Relaxed point defects in CdTiO3 (Pna21)

Each is one defect in a periodic cell, named by the atoms that it adds and removes. Nearby atoms may have rearranged, and its site needn't be the most stable one. Unless it was free, the lattice is the bulk crystal's, which may come from another functional.

Cd in place of one O atom (Cd17O47Ti16, charge +4), loosely relaxed in r2SCAN:
80
Lattice="0 -10.6047 0 5.4278 -5.3024 7.6695 -5.4278 -5.3024 7.6695" pbc="T T T"
Ti 0.032 -7.902 0.082
Ti 0.069 -2.652 0.115
O -0.12 -3.114 1.932
Cd 0.254 -10.638 1.969
O 0.009 -8.342 2.014
Cd 0.151 -5.327 1.961
O -1.289 -6.47 3.361
O 1.596 -12.248 3.479
O -1.139 -11.701 3.496
Ti -0.455 -8.086 3.849
Cd 2.156 -7.753 3.847
Ti 0.002 -13.238 3.874
Ti 2.713 -10.71 3.938
Ti -2.765 -10.725 3.951
O 0.973 -9.655 4.067
O 1.016 -4.434 4.084
O -1.655 -3.743 4.148
O -1.841 -9.041 4.382
O 0.494 -7.35 5.296
O 0.198 -12.844 5.715
O -2.578 -5.786 5.725
O 2.938 -5.698 5.709
Cd -2.897 -13.337 5.779
O -2.591 -11.126 5.775
O 2.831 -11.091 5.77
Cd -0.136 -10.59 5.842
Cd -0.192 -5.288 5.817
Cd 2.541 -13.265 5.931
Cd -3.024 -7.954 5.905
Cd 2.714 -7.788 6.384
O -1.518 -14.373 7.228
O -4.238 -14.767 7.345
O 1.194 -14.825 7.299
O -4.229 -9.474 7.292
O 1.193 -9.426 7.267
O -1.51 -9.012 7.287
O 3.907 -14.319 7.414
O 3.975 -9.152 7.422
Ti -2.679 -15.898 7.709
Ti 0.098 -13.283 7.667
Ti -2.673 -10.522 7.727
Ti 2.716 -10.577 7.772
Ti 2.764 -15.802 7.854
Ti 0.022 -8.018 7.901
O -1.037 -6.394 7.929
O 1.609 -12.171 7.987
O -1.047 -11.647 7.954
O -3.798 -6.862 8.027
O 4.332 -6.381 8.045
O -3.84 -12.078 8.114
O 4.298 -11.701 8.075
O 1.614 -6.843 8.147
Cd -2.322 -13.294 9.091
O -0.106 -13.74 9.547
Cd 0.177 -15.95 9.604
O -2.78 -15.448 9.563
Cd 2.771 -13.14 9.615
O -2.83 -10.065 9.603
O 2.477 -10.128 9.591
O -0.175 -8.498 9.646
Cd -2.485 -7.838 9.592
O 2.61 -15.362 9.653
Cd 0.128 -10.749 9.674
Cd 2.97 -7.928 9.675
O -1.523 -11.849 11.014
O 1.582 -17.506 11.138
O -1.127 -17.006 11.125
O 1.389 -12.111 11.131
Ti 0.04 -18.486 11.639
Ti 0.001 -13.348 11.581
Ti 2.633 -10.563 11.582
Ti -2.624 -10.3 11.584
O 1.019 -14.897 11.841
O 1.012 -9.54 11.922
O -1.632 -14.41 11.963
O -1.645 -8.859 11.952
O 0.078 -12.797 13.416
O 0.18 -18.032 13.47
Cd -0.235 -15.821 13.522
Cd -0.165 -10.579 13.578

Cd in place of one O atom (Cd17O47Ti16, charge +3, atomic moments summing to 0.7 μB), loosely relaxed in r2SCAN:
80
Lattice="0 -10.6047 0 5.4278 -5.3024 7.6695 -5.4278 -5.3024 7.6695" pbc="T T T"
Ti -0.015 -7.904 0.081
O -0.039 -8.464 1.929
O -0.156 -3.123 1.932
Cd 0.265 -10.675 1.952
Cd 0.198 -5.319 1.974
O -1.149 -6.41 3.43
O 1.584 -12.156 3.495
O -1.104 -11.704 3.477
O 1.566 -6.851 3.576
Ti -0.024 -13.252 3.901
Ti -2.622 -10.599 3.902
Ti -0.008 -7.898 3.889
Ti 2.717 -5.255 3.929
O -1.58 -9.028 4.194
O 1.095 -4.223 4.214
Ti 2.6 -10.712 4.273
O 1.103 -9.587 4.269
O -1.62 -3.75 4.259
O -2.557 -5.958 5.616
Cd -2.967 -8.141 5.724
Cd 2.458 -13.447 5.823
Cd -2.927 -13.263 5.826
O 0.132 -12.793 5.786
O -2.526 -11.051 5.757
Cd 2.502 -7.966 5.792
O 0.137 -7.47 5.775
O 2.875 -5.751 5.773
Cd -0.158 -5.249 5.817
O 2.876 -11.262 5.946
Cd -0.23 -10.547 5.862
O -4.28 -14.862 7.258
O 1.164 -14.811 7.347
O -1.616 -14.421 7.318
O 3.887 -14.342 7.312
O -4.282 -9.483 7.286
O 1.138 -9.523 7.344
O 3.85 -9.058 7.309
O -1.582 -9.009 7.328
Ti -2.845 -5.436 7.301
Ti 2.805 -15.873 7.709
Ti 0.009 -13.266 7.713
Ti -2.717 -10.515 7.681
Ti 5.374 -7.984 7.717
Ti -0.008 -7.906 7.734
Ti 2.66 -10.594 7.799
O -3.844 -12.149 7.915
O -1.115 -11.683 8.047
O 1.631 -6.877 8.037
O 4.354 -6.378 8.024
O 1.563 -12.167 8.132
O 4.315 -11.7 8.132
O -3.82 -6.83 8.129
O -1.137 -6.311 8.077
Cd 0.581 -16.119 9.636
O 2.719 -15.428 9.594
Cd -1.886 -15.248 9.624
O -0.177 -13.834 9.606
Cd 2.955 -13.207 9.636
Cd -2.551 -12.727 9.597
Cd 0.154 -10.613 9.629
O -2.895 -10.169 9.585
O 2.579 -10.064 9.618
O -0.156 -8.391 9.594
Cd 2.964 -7.85 9.61
Cd -2.504 -7.923 9.652
O -1.183 -16.93 11.107
O 1.541 -12.17 11.091
O 1.621 -17.494 11.172
O -1.152 -11.701 11.157
Ti 2.699 -10.554 11.445
Ti 0.012 -18.523 11.567
Ti 0.046 -13.233 11.559
O 1.134 -14.84 11.844
O -1.653 -14.428 11.939
O 1.084 -9.542 11.859
O -1.628 -9.005 11.851
O 0.114 -18.067 13.406
Cd -0.164 -15.845 13.434
O 0.145 -12.783 13.418
Cd -0.234 -10.549 13.407

Cd in place of one Ti atom (Cd17O48Ti15, charge -2), loosely relaxed in r2SCAN:
80
Lattice="0 -10.6047 0 5.4278 -5.3024 7.6695 -5.4278 -5.3024 7.6695" pbc="T T T"
Ti -0.024 -7.974 0.064
Ti 0.001 -2.641 0.102
O -0.167 -8.447 1.93
Cd 0.222 -5.359 1.936
O -0.221 -3.156 1.945
Cd 0.227 -10.659 1.971
O -1.119 -6.39 3.395
O 1.584 -12.21 3.476
O -1.13 -11.675 3.472
O 1.59 -6.904 3.489
Ti 0.033 -13.248 3.903
Ti -2.661 -10.59 3.913
Ti 2.708 -10.576 3.879
Ti 0.033 -7.942 3.911
Ti -2.66 -5.31 3.864
Ti 2.713 -5.302 3.907
O -1.663 -8.998 4.208
O 1.047 -4.28 4.203
O -1.648 -3.695 4.194
O 1.025 -9.55 4.295
O -2.502 -5.903 5.588
O 0.226 -12.757 5.732
Cd -3.001 -13.318 5.78
Cd 2.514 -13.278 5.802
O -2.544 -11.094 5.758
O 2.84 -11.081 5.785
Cd -2.941 -8.032 5.849
Cd 2.49 -8.01 5.831
O 0.147 -7.458 5.751
O 2.874 -5.78 5.757
Cd -0.259 -5.24 5.847
Cd -0.213 -10.566 5.863
O -4.449 -14.718 7.177
O -1.505 -14.148 7.171
O 1.138 -14.856 7.331
O -4.3 -9.586 7.282
O 1.155 -9.524 7.318
O -1.562 -9.041 7.326
O 3.853 -9.047 7.307
O 3.778 -14.293 7.354
Cd -2.711 -15.906 7.729
Ti 2.695 -15.897 7.737
Ti -0.014 -13.252 7.724
Ti -2.744 -10.597 7.733
Ti 2.727 -10.604 7.71
Ti 0.018 -7.959 7.757
O 1.638 -12.2 8.043
O 4.34 -11.634 8.037
O 1.742 -6.951 8.017
O 4.409 -6.317 8.012
O -3.802 -12.189 8.055
O -1.054 -11.623 8.055
O -3.815 -7.135 8.14
O -0.856 -6.394 8.119
O 2.572 -15.445 9.6
O -0.188 -13.747 9.593
Cd 2.945 -13.197 9.617
Cd -2.466 -13.148 9.606
Cd 0.25 -10.683 9.645
O -2.882 -10.133 9.598
O 2.555 -10.128 9.582
O -0.127 -8.482 9.617
Cd 0.259 -15.942 9.693
Cd -2.42 -7.91 9.67
Cd 2.93 -7.918 9.656
O -3.002 -15.279 9.803
O -1.168 -16.996 11.124
O 1.545 -12.182 11.082
O 1.583 -17.49 11.159
O -1.157 -11.69 11.15
Ti 0.029 -18.539 11.575
Ti 0.033 -13.243 11.569
O 1.078 -14.863 11.847
O -1.604 -14.328 11.947
O 1.075 -9.537 11.874
O -1.658 -9.018 11.873
O 0.087 -18.017 13.394
O 0.18 -12.782 13.418
Cd -0.237 -10.581 13.424
Cd -0.268 -15.817 13.461

Cd in place of one Ti atom (Cd17O48Ti15, charge -1, atomic moments summing to 0.9 μB), loosely relaxed in r2SCAN:
80
Lattice="0 -10.6047 0 5.4278 -5.3024 7.6695 -5.4278 -5.3024 7.6695" pbc="T T T"
Ti -0.028 -7.968 0.054
Ti -0.006 -2.639 0.091
O -0.175 -8.429 1.931
Cd 0.226 -5.361 1.941
O -0.205 -3.148 1.939
Cd 0.205 -10.647 1.984
O -1.129 -6.383 3.423
O 1.58 -12.219 3.503
O -1.134 -11.681 3.481
O 1.587 -6.899 3.482
Ti 0.032 -13.251 3.894
Ti -2.669 -10.592 3.914
Ti 2.731 -10.588 3.907
Ti 0.03 -7.932 3.901
Ti -2.673 -5.287 3.852
Ti 2.717 -5.302 3.902
O -1.654 -9.006 4.207
O 1.048 -4.28 4.202
O -1.655 -3.696 4.196
O 1.044 -9.56 4.252
O -2.493 -5.897 5.622
O 0.159 -7.48 5.744
Cd -3.002 -13.3 5.778
Cd 2.5 -13.303 5.791
O 0.185 -12.775 5.756
O -2.551 -11.088 5.76
O 2.838 -11.101 5.783
Cd -0.21 -10.563 5.837
Cd -2.933 -8.04 5.846
Cd 2.491 -7.996 5.824
O 2.874 -5.771 5.756
Cd -0.236 -5.259 5.837
O -4.449 -14.709 7.176
O -1.527 -14.186 7.18
O 1.132 -14.857 7.333
O -4.288 -9.552 7.292
O 1.158 -9.542 7.306
O -1.552 -9.05 7.326
O 3.857 -9.035 7.306
O 3.771 -14.286 7.358
Cd -2.712 -15.906 7.728
Ti 2.697 -15.895 7.734
Ti 0.021 -13.244 7.748
Ti -2.731 -10.594 7.736
Ti 2.729 -10.594 7.712
Ti 0.024 -7.961 7.757
O 4.335 -11.614 8.037
O 1.748 -6.955 8.008
O 4.416 -6.316 8.012
O -3.81 -12.176 8.051
O 1.633 -12.204 8.059
O -1.065 -11.647 8.054
O -3.792 -7.093 8.126
O -0.852 -6.398 8.11
O 2.573 -15.453 9.6
O -0.193 -13.753 9.593
Cd -2.477 -13.15 9.606
Cd 2.948 -13.207 9.626
Cd 0.234 -10.68 9.644
O -2.874 -10.13 9.6
O 2.553 -10.12 9.589
O -0.119 -8.482 9.615
Cd 0.264 -15.948 9.691
Cd -2.425 -7.909 9.672
Cd 2.933 -7.904 9.656
O -3.018 -15.299 9.766
O -1.176 -16.996 11.109
O 1.554 -12.181 11.097
O -1.155 -11.7 11.149
O 1.577 -17.49 11.16
Ti 0.029 -18.543 11.571
Ti 0.034 -13.239 11.574
O 1.077 -14.859 11.849
O -1.611 -14.34 11.946
O 1.074 -9.542 11.882
O -1.653 -9.02 11.865
O 0.08 -18.015 13.391
O 0.174 -12.781 13.418
Cd -0.246 -10.578 13.43
Cd -0.241 -15.818 13.473

Ti in place of one O atom (Cd16O47Ti17, charge +2), relaxed in r2SCAN:
80
Lattice="0 -10.6047 0 5.4278 -5.3024 7.6695 -5.4278 -5.3024 7.6695" pbc="T T T"
O -0.145 -8.423 1.92
Cd 0.233 -5.309 1.928
Cd 0.197 -10.653 1.952
O -0.149 -3.107 1.955
O -1.12 -6.371 3.398
O 1.566 -12.097 3.519
O -1.084 -11.661 3.528
O 1.545 -6.808 3.537
Ti -2.678 -5.355 3.817
Ti 0.024 -13.263 3.899
Ti -0.071 -7.873 3.931
Ti -2.572 -10.589 3.985
Ti 2.604 -10.532 4.081
O 1.066 -9.487 4.238
O 1.12 -4.193 4.215
O -1.635 -3.744 4.224
O -1.606 -8.975 4.269
O -2.495 -5.905 5.641
Cd 2.445 -13.349 5.777
Cd -2.892 -13.246 5.801
O 0.117 -12.798 5.782
O 2.881 -11.124 5.805
O -2.496 -11.031 5.822
Cd -2.969 -8.111 5.834
O 0.14 -7.426 5.781
O 2.847 -5.735 5.772
Cd -0.187 -5.197 5.793
Cd -0.186 -10.567 5.868
Cd 2.49 -7.95 5.867
O -4.383 -14.747 7.179
O -1.593 -14.394 7.327
O 3.798 -14.27 7.334
O 1.132 -9.487 7.315
O 1.143 -14.83 7.359
O -4.263 -9.488 7.359
O -1.572 -8.994 7.397
O 3.845 -9.021 7.369
Ti -2.992 -5.366 7.375
Ti 5.309 -13.188 7.639
Ti 2.703 -15.877 7.696
Ti -0.022 -13.217 7.719
Ti 5.386 -7.963 7.727
Ti -0.057 -7.935 7.71
Ti -2.715 -10.642 7.794
Ti 2.666 -10.592 7.759
O 1.605 -12.178 8.041
O -3.849 -12.144 8.006
O -1.077 -11.647 8.048
O -1.086 -6.295 8.005
O 4.378 -6.341 7.969
O 4.315 -11.615 8.061
O 1.677 -6.899 8.08
O -3.844 -6.82 8.174
Ti -1.368 -15.346 9.142
O 2.756 -15.456 9.623
O -0.194 -13.857 9.58
Cd 2.903 -13.238 9.594
Cd 0.168 -10.651 9.635
O -2.84 -10.114 9.63
O 2.494 -10.116 9.605
Cd 3.004 -7.93 9.649
Cd -3.156 -13.524 9.673
O -0.118 -8.333 9.657
Cd -2.516 -7.887 9.684
Cd 0.766 -16.378 9.859
O -1.373 -16.557 10.637
O 1.568 -12.209 11.088
O -1.102 -11.666 11.223
O 1.72 -17.634 11.338
Ti -2.695 -10.656 11.516
Ti -0.005 -13.277 11.561
Ti 0.082 -8.158 11.618
O 1.128 -14.901 11.828
O 1.055 -9.64 11.94
O -1.635 -8.945 11.851
O -1.592 -14.317 12.048
O 0.057 -17.999 13.388
O 0.221 -12.825 13.43
Cd -0.185 -15.782 13.488
Cd -0.309 -10.644 13.463

Ti in place of one O atom (Cd16O47Ti17, charge +4), relaxed in r2SCAN:
80
Lattice="0 -10.6047 0 5.4278 -5.3024 7.6695 -5.4278 -5.3024 7.6695" pbc="T T T"
Cd 0.109 -10.669 1.937
O -0.195 -3.124 1.94
O -0.164 -8.426 1.964
Cd 0.265 -5.327 1.954
O 1.542 -12.101 3.469
O -1.106 -6.324 3.476
O -1.084 -11.664 3.572
O 1.571 -6.816 3.558
Ti -2.68 -10.621 3.928
Ti -0.122 -7.891 3.926
Ti -0.032 -2.706 3.865
Ti 2.554 -10.686 4.142
O -1.598 -8.993 4.242
O 1.122 -4.18 4.203
O 1.15 -9.454 4.316
O -1.64 -3.731 4.283
Cd -0.252 -10.607 5.75
Cd 2.539 -7.959 5.688
O -2.505 -5.862 5.734
O 2.882 -5.729 5.746
Cd 2.436 -13.418 5.782
O 0.109 -12.833 5.798
O 2.928 -11.175 5.836
O -2.543 -11.018 5.822
Cd -2.985 -8.11 5.799
O 0.085 -7.425 5.817
Cd -0.153 -5.211 5.8
Cd -2.887 -13.247 5.85
O 1.151 -14.836 7.339
O -4.287 -14.747 7.252
O 3.837 -14.299 7.347
O 1.068 -9.595 7.299
O -4.298 -9.469 7.346
O 3.79 -9.035 7.255
O -1.623 -8.917 7.42
Ti -2.881 -5.375 7.432
O -1.611 -14.316 7.587
Ti 5.313 -13.182 7.606
Ti 0.052 -8.118 7.621
Ti 2.719 -5.315 7.62
Ti -0.015 -13.191 7.67
Ti 5.369 -8.003 7.701
Ti -2.7 -10.626 7.763
Ti 2.735 -10.637 7.785
O 1.685 -6.976 7.932
O -3.877 -12.097 8.015
O -1.063 -11.604 8.011
O 4.343 -6.369 7.98
O 1.626 -12.176 8.055
O 4.317 -11.627 8.109
O -3.888 -6.792 8.094
O -1.274 -6.034 8.365
Cd 0.731 -16.579 9.632
O 2.697 -15.526 9.617
Ti -1.265 -15.123 9.629
O -0.025 -13.748 9.597
Cd -3.276 -13.528 9.607
Cd 2.854 -13.315 9.598
Cd 0.171 -10.636 9.61
O -2.832 -10.088 9.617
O 2.528 -10.088 9.617
O -0.059 -8.335 9.628
Cd 3.001 -7.893 9.623
Cd -2.469 -7.839 9.61
O -1.274 -16.67 10.884
O 1.634 -12.182 11.142
O -1.056 -11.61 11.213
O 1.698 -17.588 11.332
Ti -2.685 -10.649 11.459
Ti 2.736 -10.622 11.46
O -1.613 -14.34 11.563
Ti 0.028 -13.194 11.557
Ti 0.037 -8.128 11.596
O -1.631 -8.93 11.842
O 1.143 -14.832 11.875
O 1.065 -9.602 11.943
O 0.071 -18.027 13.422
Cd -0.142 -15.814 13.425
O 0.112 -12.826 13.412
Cd -0.26 -10.606 13.489

Ti in place of one O atom (Cd16O47Ti17, charge +6), relaxed in r2SCAN:
80
Lattice="0 -10.6047 0 5.4278 -5.3024 7.6695 -5.4278 -5.3024 7.6695" pbc="T T T"
O -0.199 -8.348 1.874
Cd 0.274 -5.399 1.898
O -0.06 -3.197 1.91
Cd 0.138 -10.624 1.954
O -1.115 -6.388 3.365
O 1.569 -12.207 3.489
O -1.147 -11.74 3.464
O 1.615 -6.864 3.5
Ti -2.605 -10.586 3.726
Ti 2.55 -10.605 3.718
Ti 0.014 -2.742 3.8
Ti -0.06 -7.894 3.854
Ti 2.657 -5.297 3.928
O -1.55 -3.81 4.042
O 1.013 -9.515 4.105
O -1.632 -9.039 4.225
O 1.145 -4.232 4.274
Cd -0.144 -10.638 5.642
Cd -2.69 -13.573 5.688
Cd 2.408 -7.946 5.719
Cd 2.524 -13.232 5.798
O 0.101 -12.866 5.8
O 2.574 -10.983 5.778
Cd -3.008 -8.011 5.776
O 0.119 -7.462 5.783
O 2.866 -5.773 5.821
O -2.477 -5.737 5.772
Cd -0.205 -5.238 5.751
Ti -4.149 -11.217 5.946
O -2.336 -11.23 5.96
O -4.328 -14.873 7.195
O -4.373 -9.788 7.209
O 1.07 -14.9 7.388
O 3.769 -14.308 7.423
O 0.841 -9.562 7.374
O -1.682 -8.929 7.429
O -1.627 -14.308 7.475
O 3.672 -9.049 7.471
Ti 2.68 -5.293 7.643
Ti -5.348 -13.483 7.683
Ti 0.033 -13.298 7.675
Ti 2.342 -10.476 7.669
Ti 5.362 -7.879 7.731
Ti -0.01 -7.812 7.687
Ti -2.687 -5.377 7.653
Ti -2.451 -10.504 7.948
O -3.834 -6.937 7.937
O 1.695 -12.246 8.008
O -3.939 -12.132 7.96
O 1.616 -6.943 8.087
O 4.311 -6.383 8.101
O -1.121 -6.336 8.109
O -1.069 -11.682 8.243
O -3.008 -15.477 9.541
Cd -2.547 -13.233 9.555
Cd 2.846 -13.242 9.624
O 2.464 -10.215 9.587
Cd -2.533 -7.838 9.608
Cd 0.145 -15.92 9.675
O 2.457 -15.504 9.657
O -0.036 -13.722 9.67
Cd 0.171 -10.53 9.736
O -2.841 -10.072 9.711
O -0.121 -8.295 9.705
Cd 2.886 -7.962 9.682
O -1.154 -16.915 11.215
O -1.07 -11.621 11.229
O 1.638 -12.29 11.315
Ti -0.113 -18.517 11.529
Ti -0.093 -13.162 11.464
Ti 2.652 -10.66 11.501
O 1.636 -17.521 11.717
O -1.765 -14.208 11.698
O 1.134 -9.541 11.906
O -1.572 -9.011 11.995
O 1.125 -15.108 12.241
Cd -0.89 -15.322 13.35
Cd -0.214 -10.652 13.359
O 0.002 -12.918 13.474
O -0.138 -17.786 13.654

Ti in place of one O atom (Cd16O47Ti17, charge +3, atomic moments summing to 0.9 μB), loosely relaxed in r2SCAN:
80
Lattice="0 -10.6047 0 5.4278 -5.3024 7.6695 -5.4278 -5.3024 7.6695" pbc="T T T"
O -0.127 -8.426 1.914
Cd 0.234 -5.313 1.926
Cd 0.169 -10.657 1.959
O -0.15 -3.106 1.955
O -1.122 -6.374 3.396
O 1.572 -12.103 3.514
O -1.087 -11.673 3.54
O 1.553 -6.815 3.524
Ti -2.67 -5.348 3.8
Ti 0.039 -13.27 3.881
Ti -0.064 -7.872 3.93
Ti -2.575 -10.591 3.982
Ti 2.612 -10.532 4.117
O 1.073 -9.492 4.222
O 1.118 -4.195 4.22
O -1.629 -3.76 4.235
O -1.598 -8.983 4.255
O -2.517 -5.926 5.638
Cd 2.461 -13.368 5.766
Cd -2.867 -13.242 5.815
O 0.117 -12.793 5.792
O 2.873 -11.146 5.825
O -2.493 -11.021 5.825
Cd -2.971 -8.129 5.819
O 0.14 -7.431 5.777
O 2.836 -5.727 5.773
Cd -0.193 -5.198 5.804
Cd -0.188 -10.553 5.85
Cd 2.491 -7.935 5.864
O -4.365 -14.763 7.168
O 3.809 -14.279 7.338
O 1.121 -9.492 7.324
Ti -2.992 -5.38 7.35
O 1.142 -14.813 7.365
O -1.582 -14.397 7.35
O -4.266 -9.482 7.361
O -1.574 -8.983 7.404
O 3.84 -9.031 7.363
Ti 5.302 -13.181 7.641
Ti 2.691 -15.875 7.695
Ti 0.014 -13.172 7.687
Ti 5.383 -7.965 7.73
Ti -0.061 -7.934 7.706
Ti -2.716 -10.638 7.79
Ti 2.673 -10.572 7.762
O -3.845 -12.147 7.993
O -1.072 -11.642 8.046
O 4.365 -6.353 7.968
O -1.117 -6.279 8.009
O 1.598 -12.177 8.07
O 4.307 -11.624 8.069
O 1.659 -6.895 8.067
O -3.856 -6.803 8.17
Ti -1.356 -15.306 9.156
O 2.751 -15.472 9.623
O -0.222 -13.855 9.583
Cd -3.143 -13.517 9.65
Cd 2.91 -13.252 9.605
Cd 0.156 -10.628 9.636
O -2.841 -10.119 9.627
O 2.501 -10.108 9.613
Cd 3.004 -7.916 9.644
O -0.115 -8.315 9.659
Cd -2.508 -7.883 9.683
Cd 0.772 -16.418 9.88
O -1.377 -16.525 10.63
O 1.567 -12.218 11.088
O -1.102 -11.67 11.222
O 1.729 -17.649 11.354
Ti -2.691 -10.652 11.512
Ti 0.007 -13.258 11.567
Ti 0.091 -8.167 11.625
O 1.122 -14.902 11.828
O -1.631 -8.951 11.844
O 1.054 -9.654 11.934
O -1.615 -14.326 12.047
O 0.05 -18.003 13.39
O 0.207 -12.826 13.431
Cd -0.167 -15.784 13.486
Cd -0.323 -10.639 13.467

Ti in place of one O atom (Cd16O47Ti17, charge +5, atomic moments summing to 0.8 μB), loosely relaxed in r2SCAN:
80
Lattice="0 -10.6047 0 5.4278 -5.3024 7.6695 -5.4278 -5.3024 7.6695" pbc="T T T"
Ti 0.013 -7.936 0.017
Cd 0.14 -10.686 1.935
Cd 0.236 -5.324 1.939
O -0.221 -3.126 1.945
O -0.015 -8.459 1.963
O -1.12 -6.367 3.446
O 1.528 -12.105 3.451
O -1.114 -11.664 3.554
O 1.543 -6.799 3.636
Ti -0.001 -7.94 3.843
Ti -2.637 -5.293 3.778
Ti -2.636 -10.579 3.89
Ti -0.035 -2.692 3.858
Ti 2.557 -10.704 4.162
O -1.628 -8.987 4.171
O 1.112 -4.15 4.226
O 1.103 -9.524 4.328
O -1.658 -3.732 4.282
Cd -2.965 -8.097 5.742
Cd 2.56 -7.923 5.666
O -2.475 -5.874 5.715
Cd -0.093 -5.319 5.742
Cd 2.465 -13.396 5.813
O 0.032 -12.842 5.814
O 2.969 -11.174 5.846
O -2.542 -10.982 5.808
Cd -0.246 -10.618 5.767
O 0.086 -7.508 5.809
O 2.877 -5.69 5.767
Cd -2.845 -13.219 5.877
O 1.041 -14.862 7.33
O -4.361 -14.847 7.28
O 1.043 -9.635 7.334
O -4.334 -9.469 7.334
O 3.756 -9.034 7.262
O 3.788 -14.291 7.407
O -1.663 -8.909 7.428
Ti -2.882 -5.409 7.401
Ti 0.1 -8.105 7.622
Ti 2.774 -15.88 7.659
Ti 0.091 -13.231 7.694
Ti -2.66 -10.512 7.702
Ti 5.396 -7.994 7.689
Ti 2.796 -10.595 7.776
O -1.851 -14.319 7.861
O -3.913 -12.101 7.944
O 1.649 -6.975 7.935
O 1.59 -12.202 8.048
O 4.292 -6.374 8.014
O -1.153 -11.651 8.075
O 4.28 -11.678 8.139
O -3.918 -6.817 8.109
O -1.307 -6.099 8.339
Cd 0.705 -16.549 9.648
O 2.648 -15.489 9.626
Ti -1.336 -15.176 9.608
O -0.035 -13.781 9.608
Cd 2.945 -13.257 9.594
Cd -2.651 -12.804 9.613
Cd 0.184 -10.625 9.595
O -2.907 -10.131 9.622
O 2.531 -10.102 9.621
O -0.077 -8.342 9.638
Cd -2.45 -7.867 9.626
Cd 2.977 -7.888 9.606
O -1.275 -16.694 10.909
O 1.612 -12.212 11.151
O -1.128 -11.642 11.157
O 1.68 -17.587 11.323
O -1.86 -14.307 11.321
Ti 0.106 -13.217 11.514
Ti -2.669 -10.528 11.519
Ti 0.102 -8.134 11.596
O -1.646 -8.921 11.833
O 1.05 -14.854 11.892
O 1.065 -9.641 11.916
O 0.091 -18.119 13.436
O 0.031 -12.845 13.401
Cd -0.08 -15.924 13.46
Cd -0.259 -10.625 13.455

Ti in place of one Cd atom (Cd15O48Ti17, charge +2), loosely relaxed in r2SCAN:
80
Lattice="0 -10.6047 0 5.4278 -5.3024 7.6695 -5.4278 -5.3024 7.6695" pbc="T T T"
Ti 0.01 -8.002 0.069
Ti -0.004 -2.754 0.05
O -0.232 -8.471 1.94
O -0.101 -3.578 1.893
Cd 0.235 -10.685 1.967
Ti 0.374 -5.513 1.982
O 1.464 -6.788 3.3
O -0.992 -6.196 3.294
O 1.543 -12.205 3.448
O -1.149 -11.728 3.445
Ti -2.678 -10.633 3.866
Ti 0.005 -7.995 3.884
Ti -2.68 -5.284 3.873
Ti 2.757 -5.296 3.911
Ti 0.039 -2.718 3.916
O 1.086 -9.519 4.188
O -1.657 -8.99 4.203
O 1.028 -4.321 4.185
O -1.677 -3.669 4.169
O 0.173 -12.835 5.742
O 0.142 -7.495 5.735
O -2.524 -5.777 5.728
Cd -2.928 -13.335 5.788
Cd 2.515 -13.298 5.822
O -2.546 -11.11 5.783
O 2.885 -11.082 5.779
Cd -0.165 -10.614 5.78
Cd -2.93 -7.99 5.811
Cd 2.497 -8.023 5.789
O 2.874 -5.807 5.761
Cd -0.201 -5.288 5.82
O 1.138 -14.858 7.333
O -4.282 -14.763 7.336
O -1.583 -14.326 7.329
O -4.306 -9.554 7.265
O 1.104 -9.542 7.31
O 3.812 -9.015 7.299
O 3.833 -14.337 7.35
O -1.621 -9.025 7.376
Ti 2.727 -15.927 7.744
Ti 0.007 -13.317 7.743
Ti -2.668 -10.586 7.678
Ti 0.045 -7.99 7.746
Ti -2.673 -15.947 7.762
Ti 2.725 -10.593 7.774
O 1.67 -12.202 8.012
O -3.835 -6.897 8.039
O 1.605 -6.907 8.048
O -1.09 -6.358 8.034
O -1.111 -11.677 8.051
O 4.326 -6.445 8.119
O -3.952 -12.066 8.267
O 4.478 -11.465 8.279
O 2.552 -15.469 9.605
O -2.861 -15.444 9.591
O -0.118 -13.74 9.589
Cd -2.466 -13.214 9.638
Cd 2.906 -13.231 9.624
Cd 0.208 -10.682 9.635
O -3.063 -10.119 9.599
O 2.46 -10.096 9.596
O -0.167 -8.436 9.612
Cd -2.505 -7.922 9.63
Cd 2.952 -7.9 9.646
Cd 0.215 -15.981 9.65
O -1.173 -11.695 11.121
O 1.567 -17.498 11.19
O -1.146 -16.99 11.161
O 1.62 -12.185 11.163
Ti 0.031 -18.572 11.568
Ti -2.666 -15.93 11.566
Ti 0.049 -13.272 11.57
O -1.644 -14.313 11.843
O 1.079 -14.858 11.857
O 1.06 -9.549 11.911
O -1.678 -9.011 11.862
Cd -0.216 -15.872 13.438
O 0.141 -12.805 13.427
O 0.115 -18.079 13.48
Cd -0.183 -10.595 13.508
